Relaxed structures from a DFT study of C2H6 adsorbed on Si(111), with one CH3 on each top Si atom

They can include metastable forms and reference structures, such as a clean host or a free molecule. Learned potentials proposed many of the starting structures, and made any amorphous part.

A slab (C11H42Si54), relaxed in r2SCAN+rVV10 with the first 27 atoms held:
107
Lattice="11.531 0 0 -5.7655 9.9862 0 0 0 32" pbc="T T F"
H 1.919 1.111 5
H 5.762 1.111 5
H 9.606 1.111 5
H -0.003 4.44 5
H 3.841 4.44 5
H 7.684 4.44 5
H -1.925 7.769 5
H 1.919 7.769 5
H 5.762 7.769 5
Si 1.922 1.11 6.495
Si 5.766 1.11 6.495
Si 9.609 1.11 6.495
Si 0 4.438 6.495
Si 3.844 4.438 6.495
Si 7.687 4.438 6.495
Si -1.922 7.767 6.495
Si 1.922 7.767 6.495
Si 5.766 7.767 6.495
Si 0 0 7.28
Si 3.844 0 7.28
Si 7.687 0 7.28
Si -1.922 3.329 7.28
Si 1.922 3.329 7.28
Si 5.766 3.329 7.28
Si -3.844 6.657 7.28
Si 0 6.657 7.28
Si 3.844 6.657 7.28
Si 0 0 9.629
Si 3.844 0 9.628
Si 7.687 0 9.629
Si -1.922 3.329 9.629
Si 1.921 3.329 9.629
Si 5.765 3.329 9.629
Si -3.844 6.657 9.629
Si -0.001 6.658 9.629
Si 3.843 6.658 9.629
Si 0 2.219 10.415
Si 3.844 2.219 10.414
Si 7.687 2.219 10.414
Si -1.922 5.548 10.415
Si 1.921 5.548 10.413
Si 5.766 5.548 10.413
Si -3.843 8.876 10.414
Si 0 8.876 10.415
Si 3.844 8.877 10.414
Si 0 2.218 12.765
Si 3.844 2.216 12.763
Si 7.687 2.218 12.764
Si -1.921 5.547 12.765
Si 1.921 5.547 12.763
Si 5.766 5.546 12.763
Si -3.843 8.876 12.763
Si 0 8.875 12.765
Si 3.843 8.875 12.763
Si 1.922 1.108 13.555
Si 5.766 1.108 13.556
Si 9.61 1.108 13.555
Si 0.001 4.437 13.556
Si 3.844 4.436 13.551
Si 7.688 4.437 13.554
Si -1.921 7.766 13.556
Si 1.923 7.765 13.555
Si 5.767 7.766 13.551
C 1.924 1.108 15.461
C 5.765 1.109 15.462
C 9.609 1.109 15.462
C 0.005 4.439 15.462
C 3.84 4.445 15.456
C 7.684 4.435 15.46
C -1.92 7.766 15.462
C 1.926 7.766 15.462
C 5.766 7.765 15.457
H 2.829 4.315 15.845
H 6.671 4.303 15.843
H 4.227 5.39 15.839
H 6.384 6.955 15.847
H 4.754 7.63 15.844
H 2.527 0.286 15.851
H 6.371 0.29 15.853
H 10.213 0.288 15.853
H 0.911 0.996 15.853
H 4.753 0.995 15.852
H 8.597 0.996 15.852
H 2.334 2.041 15.851
H 6.172 2.044 15.852
H 10.018 2.042 15.852
H 0.607 3.617 15.852
H 4.46 3.641 15.857
H 8.3 3.625 15.853
H -1.008 4.33 15.855
H 0.417 5.372 15.851
H 8.073 5.376 15.855
H -1.314 6.946 15.852
H 2.529 6.945 15.852
H -2.932 7.651 15.854
H 0.914 7.655 15.855
H -1.512 8.7 15.852
H 2.337 8.699 15.851
H 6.155 8.705 15.851
H 5.688 5.493 17.799
H 3.945 7.306 18.129
H 3.216 5.71 18.28
C 3.941 6.393 18.727
C 5.327 5.766 18.792
H 6.055 6.454 19.227
H 5.325 4.859 19.399
H 3.577 6.655 19.722

A slab (C11H42Si54), relaxed in r2SCAN+rVV10 with the first 27 atoms held:
107
Lattice="11.531 0 0 -5.7655 9.9862 0 0 0 32" pbc="T T F"
H 1.919 1.111 5
H 5.762 1.111 5
H 9.606 1.111 5
H -0.003 4.44 5
H 3.841 4.44 5
H 7.684 4.44 5
H -1.925 7.769 5
H 1.919 7.769 5
H 5.762 7.769 5
Si 1.922 1.11 6.495
Si 5.766 1.11 6.495
Si 9.609 1.11 6.495
Si 0 4.438 6.495
Si 3.844 4.438 6.495
Si 7.687 4.438 6.495
Si -1.922 7.767 6.495
Si 1.922 7.767 6.495
Si 5.766 7.767 6.495
Si 0 0 7.28
Si 3.844 0 7.28
Si 7.687 0 7.28
Si -1.922 3.329 7.28
Si 1.922 3.329 7.28
Si 5.766 3.329 7.28
Si -3.844 6.657 7.28
Si 0 6.657 7.28
Si 3.844 6.657 7.28
Si -0.001 0 9.629
Si 3.843 0.001 9.629
Si 7.687 0 9.629
Si -1.922 3.329 9.629
Si 1.922 3.329 9.629
Si 5.765 3.329 9.629
Si -3.844 6.658 9.629
Si 0 6.658 9.629
Si 3.843 6.658 9.629
Si 0 2.219 10.414
Si 3.844 2.219 10.415
Si 7.688 2.219 10.414
Si -1.922 5.548 10.413
Si 1.922 5.548 10.415
Si 5.765 5.548 10.414
Si -3.844 8.877 10.414
Si 0.001 8.877 10.414
Si 3.844 8.877 10.415
Si 0 2.218 12.764
Si 3.844 2.219 12.765
Si 7.688 2.218 12.764
Si -1.921 5.548 12.763
Si 1.923 5.548 12.765
Si 5.766 5.548 12.763
Si -3.844 8.876 12.764
Si 0.001 8.877 12.764
Si 3.844 8.876 12.765
Si 1.922 1.109 13.555
Si 5.766 1.109 13.555
Si 9.61 1.109 13.556
Si 0.001 4.438 13.553
Si 3.845 4.438 13.556
Si 7.688 4.437 13.552
Si -1.921 7.767 13.552
Si 1.923 7.766 13.556
Si 5.766 7.766 13.555
C 1.922 1.11 15.462
C 5.767 1.109 15.462
C 9.61 1.109 15.462
C -0.004 4.436 15.459
C 3.847 4.44 15.462
C 7.686 4.447 15.457
C -1.921 7.768 15.457
C 1.922 7.766 15.462
C 5.769 7.765 15.462
H -1.018 4.303 15.841
H 6.674 4.322 15.846
H 8.077 5.39 15.841
H -1.303 6.958 15.849
H -2.933 7.634 15.845
H 2.526 0.289 15.853
H 6.371 0.288 15.852
H 10.216 0.29 15.852
H 0.909 0.997 15.852
H 4.755 0.998 15.853
H 8.597 0.993 15.852
H 2.33 2.044 15.852
H 6.178 2.043 15.851
H 10.016 2.044 15.853
H 0.612 3.626 15.853
H 4.451 3.619 15.853
H 8.302 3.64 15.858
H 2.835 4.329 15.854
H 0.383 5.377 15.855
H 4.258 5.374 15.851
H 2.528 6.946 15.852
H 6.368 6.94 15.851
H 0.91 7.652 15.853
H 4.757 7.659 15.855
H -1.531 8.708 15.851
H 2.33 8.7 15.853
H 6.185 8.696 15.852
H -1.937 5.498 17.8
H -3.816 7.186 18.071
H 7.141 5.552 18.39
C 7.822 6.331 18.741
C -2.271 5.834 18.783
H -1.588 6.62 19.11
H -2.161 4.993 19.471
H 7.481 6.646 19.729

A slab (C11H42Si54), relaxed in r2SCAN+rVV10 with the first 27 atoms held:
107
Lattice="11.531 0 0 -5.7655 9.9862 0 0 0 32" pbc="T T F"
H 1.919 1.111 5
H 5.762 1.111 5
H 9.606 1.111 5
H -0.003 4.44 5
H 3.841 4.44 5
H 7.684 4.44 5
H -1.925 7.769 5
H 1.919 7.769 5
H 5.762 7.769 5
Si 1.922 1.11 6.495
Si 5.766 1.11 6.495
Si 9.609 1.11 6.495
Si 0 4.438 6.495
Si 3.844 4.438 6.495
Si 7.687 4.438 6.495
Si -1.922 7.767 6.495
Si 1.922 7.767 6.495
Si 5.766 7.767 6.495
Si 0 0 7.28
Si 3.844 0 7.28
Si 7.687 0 7.28
Si -1.922 3.329 7.28
Si 1.922 3.329 7.28
Si 5.766 3.329 7.28
Si -3.844 6.657 7.28
Si 0 6.657 7.28
Si 3.844 6.657 7.28
Si -0.001 0 9.629
Si 3.843 0 9.629
Si 7.687 0 9.629
Si -1.922 3.329 9.628
Si 1.921 3.329 9.629
Si 5.765 3.329 9.629
Si -3.844 6.657 9.629
Si -0.001 6.657 9.629
Si 3.843 6.657 9.629
Si 0 2.219 10.414
Si 3.844 2.219 10.413
Si 7.688 2.219 10.413
Si -1.922 5.548 10.414
Si 1.922 5.548 10.415
Si 5.766 5.548 10.414
Si -3.844 8.876 10.414
Si 0 8.876 10.413
Si 3.844 8.876 10.414
Si -0.001 2.218 12.764
Si 3.843 2.218 12.763
Si 7.688 2.218 12.762
Si -1.922 5.547 12.764
Si 1.921 5.546 12.765
Si 5.765 5.546 12.763
Si -3.844 8.874 12.764
Si 0 8.873 12.762
Si 3.844 8.875 12.765
Si 5.767 1.107 13.549
Si 1.922 1.107 13.552
Si 9.609 1.108 13.555
Si 0 4.437 13.556
Si 3.844 4.436 13.554
Si 7.688 4.437 13.554
Si -1.921 7.766 13.556
Si 1.922 7.765 13.555
Si 5.766 7.765 13.556
C 1.923 1.117 15.457
C 5.77 1.109 15.454
C 9.611 1.111 15.461
C -0.001 4.44 15.462
C 3.852 4.438 15.46
C 7.684 4.439 15.461
C -1.921 7.769 15.462
C 1.923 7.767 15.461
C 5.767 7.765 15.462
H 6.385 0.298 15.848
H 4.76 0.985 15.848
H 6.166 2.05 15.84
H 10.019 2.046 15.849
H 2.309 2.065 15.836
H 4.468 3.625 15.848
H 6.669 4.337 15.848
H 4.253 5.375 15.849
H 2.549 0.317 15.856
H 10.217 0.292 15.852
H 0.914 0.985 15.852
H 8.599 0.998 15.853
H 0.605 3.623 15.855
H 8.278 3.612 15.855
H -1.014 4.326 15.852
H 2.843 4.313 15.858
H 0.405 5.376 15.85
H 8.1 5.369 15.852
H 2.525 6.946 15.852
H 6.37 6.943 15.853
H -1.315 6.951 15.854
H -2.934 7.654 15.852
H 0.91 7.657 15.852
H 4.754 7.654 15.853
H -1.516 8.705 15.85
H 2.334 8.701 15.85
H 6.178 8.698 15.852
H 3.759 2.241 17.792
H 6.134 3.142 17.982
H 4.959 4.314 18.568
C 4.301 2.251 18.74
C 5.381 3.324 18.752
H 4.727 1.255 18.882
H 3.57 2.414 19.533
H 5.899 3.357 19.712

A slab (C11H42Si54), relaxed in r2SCAN+rVV10 with the first 27 atoms held:
107
Lattice="11.531 0 0 -5.7655 9.9862 0 0 0 32" pbc="T T F"
H 1.919 1.111 5
H 5.762 1.111 5
H 9.606 1.111 5
H -0.003 4.44 5
H 3.841 4.44 5
H 7.684 4.44 5
H -1.925 7.769 5
H 1.919 7.769 5
H 5.762 7.769 5
Si 1.922 1.11 6.495
Si 5.766 1.11 6.495
Si 9.609 1.11 6.495
Si 0 4.438 6.495
Si 3.844 4.438 6.495
Si 7.687 4.438 6.495
Si -1.922 7.767 6.495
Si 1.922 7.767 6.495
Si 5.766 7.767 6.495
Si 0 0 7.28
Si 3.844 0 7.28
Si 7.687 0 7.28
Si -1.922 3.329 7.28
Si 1.922 3.329 7.28
Si 5.766 3.329 7.28
Si -3.844 6.657 7.28
Si 0 6.657 7.28
Si 3.844 6.657 7.28
Si 0 0.001 9.629
Si 3.844 0.001 9.629
Si 7.688 0.001 9.629
Si -1.922 3.329 9.629
Si 1.922 3.329 9.629
Si 5.766 3.329 9.629
Si -3.844 6.658 9.629
Si 0 6.658 9.629
Si 3.844 6.658 9.629
Si 0.001 2.22 10.414
Si 3.845 2.22 10.414
Si 7.688 2.219 10.415
Si -1.921 5.548 10.413
Si 1.923 5.548 10.415
Si 5.766 5.548 10.414
Si -3.843 8.877 10.413
Si 0.001 8.877 10.414
Si 3.844 8.877 10.414
Si 0 2.22 12.764
Si 3.845 2.219 12.764
Si 7.688 2.218 12.765
Si -1.921 5.547 12.762
Si 1.922 5.547 12.765
Si 5.766 5.547 12.764
Si -3.843 8.877 12.763
Si 0.002 8.877 12.764
Si 3.844 8.876 12.764
Si 1.923 1.11 13.552
Si 5.767 1.109 13.555
Si 9.611 1.109 13.556
Si 0 4.438 13.555
Si 3.845 4.438 13.555
Si 7.689 4.438 13.554
Si -1.92 7.766 13.551
Si 1.923 7.766 13.555
Si 5.767 7.766 13.554
C 1.933 1.107 15.458
C 5.771 1.11 15.462
C 9.615 1.11 15.462
C 0.002 4.44 15.462
C 3.848 4.438 15.462
C 7.694 4.442 15.46
C -1.922 7.76 15.456
C 1.925 7.768 15.462
C 5.772 7.766 15.46
H 2.559 0.298 15.837
H 2.325 2.047 15.85
H 8.113 5.373 15.846
H -1.308 6.946 15.844
H 6.388 6.952 15.846
H -2.934 7.628 15.843
H 6.378 0.291 15.851
H 10.223 0.291 15.852
H 0.927 0.969 15.858
H 4.76 0.994 15.855
H 8.604 0.996 15.856
H 6.178 2.045 15.85
H 10.023 2.045 15.85
H 0.604 3.618 15.852
H 4.455 3.618 15.851
H 8.292 3.618 15.852
H -1.011 4.331 15.854
H 2.836 4.323 15.854
H 6.681 4.34 15.855
H 0.414 5.373 15.851
H 4.256 5.372 15.851
H 2.53 6.947 15.852
H 4.762 7.641 15.855
H 0.913 7.657 15.854
H -1.53 8.697 15.855
H 2.336 8.702 15.85
H 6.172 8.703 15.851
H -3.681 8.923 17.801
H 7.428 6.428 18.037
H -2.444 6.828 18.468
C -3.487 6.978 18.751
C -3.85 8.457 18.774
H -4.901 8.604 19.029
H -3.252 9.002 19.506
H -3.634 6.518 19.73
